Relaxed structures: Fm-3m Pd(110) on F-43m InSb(110)

3 cells of Pd(110) on 1 of InSb(110), with [1-1-2] along [1-10]; the film is strained by −3.3% and −3.3% in the plane and +4.6% along its normal. The learned potential PET-MAD placed the film on the substrate, for up to three pairs of terminations. DFT then relaxed up to 6 Å on each side of the interface, with the rest of the substrate held and the rest of the film rigid, and the same atoms of each slab alone.

The interface (In10Pd27Sb10), relaxed in r2SCAN+rVV10:
47
Lattice="4.6157 0 0 0 6.5275 0 0 0 48" pbc="T T F"
Sb 0 5.098 6.931
In 2.305 3.734 7.748
In 0.006 6.472 9.432
Sb 2.314 1.583 9.526
In 2.308 3.264 11.801
Sb 0 4.896 11.801
In 0 0 14.108
Sb 2.308 1.632 14.108
In 2.308 3.264 16.416
Sb 0 4.896 16.416
In 0 0 18.724
Sb 2.308 1.632 18.724
In 2.308 3.264 21.032
Sb 0 4.896 21.032
In 0 0 23.34
Sb 2.308 1.632 23.34
In 2.278 3.273 25.626
Sb 4.59 4.909 25.635
In 0.241 5.997 28.224
Sb 2.102 2.134 28.283
Pd 4.351 1.902 29.525
Pd 2.627 6.336 29.528
Pd 1.228 4.089 29.704
Pd 3.512 4.113 31.041
Pd 1.994 1.922 31.134
Pd 0.391 6.276 31.093
Pd 4.284 1.932 32.529
Pd 1.193 4.106 32.536
Pd 2.725 6.271 32.519
Pd 1.969 1.925 33.97
Pd 3.502 4.104 33.954
Pd 0.423 6.278 33.962
Pd 4.272 1.926 35.405
Pd 1.195 4.102 35.405
Pd 2.734 6.278 35.405
Pd 1.964 1.925 36.822
Pd 3.503 4.101 36.822
Pd 0.426 6.277 36.822
Pd 4.274 1.928 38.264
Pd 1.197 4.104 38.264
Pd 2.735 6.279 38.264
Pd 1.966 1.926 39.723
Pd 3.505 4.101 39.723
Pd 0.428 6.277 39.723
Pd 4.275 1.923 41.095
Pd 1.198 4.099 41.095
Pd 2.736 6.275 41.095

The strained slab of Fm-3m Pd(110) alone (Pd27), relaxed in r2SCAN+rVV10:
27
Lattice="4.6157 0 0 0 6.5275 0 0 0 25.6" pbc="T T F"
Pd 4.272 1.924 7.105
Pd 1.194 4.099 7.105
Pd 2.733 6.275 7.105
Pd 1.963 1.924 8.47
Pd 3.502 4.1 8.47
Pd 0.424 6.275 8.47
Pd 4.27 1.924 9.925
Pd 1.193 4.1 9.925
Pd 2.732 6.276 9.925
Pd 1.962 1.924 11.366
Pd 3.501 4.1 11.366
Pd 0.424 6.275 11.366
Pd 4.27 1.924 12.803
Pd 1.193 4.1 12.803
Pd 2.732 6.276 12.803
Pd 1.962 1.923 14.22
Pd 3.501 4.099 14.22
Pd 0.424 6.275 14.22
Pd 4.272 1.926 15.661
Pd 1.195 4.102 15.661
Pd 2.733 6.278 15.661
Pd 1.964 1.924 17.121
Pd 3.503 4.1 17.121
Pd 0.426 6.275 17.121
Pd 4.273 1.921 18.493
Pd 1.196 4.097 18.493
Pd 2.734 6.273 18.493
